Orthorhombic ZrTaO4F from first principles

This crystal was modelled from ZrNbO4F (P2221; itself a constructed crystal) by replacing Nb by Ta.

Method
HSE06: hybrid DFT (our DFT code), gave the structure
r2SCAN: meta-GGA DFT (our DFT code), relaxed for itself
SevenNet-l3i5: machine-learned potential, relaxed for itself
TM: meta-GGA DFT (VASP), relaxed for itself

Computing times, on virtual CPUs of a shared AMD EPYC server
Method | k-points | One run
HSE06 (our DFT code) | 6×4×3 | 71 s on 2 CPUs
r2SCAN (our DFT code) | 6×4×3 | 51 s on 1 CPU
TM (VASP) | 6×4×3 | not given
DD-r2SCANH (our DFT code) | 3×2×2 | 66 s on 1 CPU
HSE06+BSE (VASP) | 6×4×3 | not given
SevenNet-l3i5 | n/a | under 1 s on 1 CPU
One run is the wall time to compute the 14-atom cell from scratch, at fixed geometry with those k-points, plus any analysis of its bands, orbitals and charges, which differs between methods. One run of DD-r2SCANH (our DFT code) leaves out the run for its permittivity. The time of a method with +BSE in its name includes its semilocal bands and screening, but not the run whose gap it borrows.

TM is Tao and Mo's meta-GGA, which comes from an expansion of the density matrix. TM typically makes a semiconductor's gap 1.0 eV too narrow.

Properties
Property | Method and value
Band gap (eV) | HSE06 gives 4.82, r2SCAN gives 3.68, TM gives 3.23
Formation energy (eV/atom) | HSE06 gives −3.296, r2SCAN gives −3.433, SevenNet-l3i5 gives −3.120, TM gives −3.209
Volume per atom (Å³) | HSE06 gives 13.20, r2SCAN gives 13.25, SevenNet-l3i5 gives 13.73, TM gives 13.33
Bulk modulus (GPa) | SevenNet-l3i5 gives 145
Harmonic-mean electron mass (m_e) | r2SCAN gives 1.590, TM gives 1.640
Shear modulus (GPa) | SevenNet-l3i5 gives 59

In HSE06 the gap is indirect. Excitons were added by the Bethe-Salpeter equation (HSE06+BSE, in VASP), on PBEsol bands moved rigidly to the gap of HSE06. In tests, such excitons' binding energies lay up to 35% above those of published calculations. The ions are held still. In a polar crystal their screening weakens the real binding, at times severalfold if it is well under 1 eV. The equation's k-mesh and limited bands can put its refractive index 5% off, or 10% near the absorption edge. HSE06's gap is often 1 to 3 eV too narrow in a wide-gap crystal, and about 1 eV in a thin film, which puts the excitons too low by as much, and an index up to 15% too high. In HSE06+BSE, the lowest direct exciton's binding energy is 0.89 eV and the mean refractive index at 589 nm is 2.14. The binding energy counts from the smallest direct gap, and that exciton is dark or weak.

Stability
At 0 K, HSE06 finds no imaginary vibration at the zone centre.

Structure
The crystal is orthorhombic (P2221). Its primitive cell in POSCAR format:
ZrTaO4F
1.0
4.0981 0 0
0 6.2067 0
0 0 7.2679
O F Zr Ta
8 2 2 2
Direct
0.4839 0 0
0.5161 0 0.5
0 0.112 0.25
0 0.888 0.75
0.0121 0.3097 0.5561
0.9879 0.6903 0.0561
0.0121 0.6903 0.4439
0.9879 0.3097 0.9439
0.5 0.4371 0.25
0.5 0.5629 0.75
0 0.4576 0.25
0 0.5424 0.75
0.92 0 0
0.08 0 0.5

Zr has 2 F at 2.05 and 5 O at 2.02 to 2.41 Å; Ta has 6 O at 1.79 to 2.31 Å.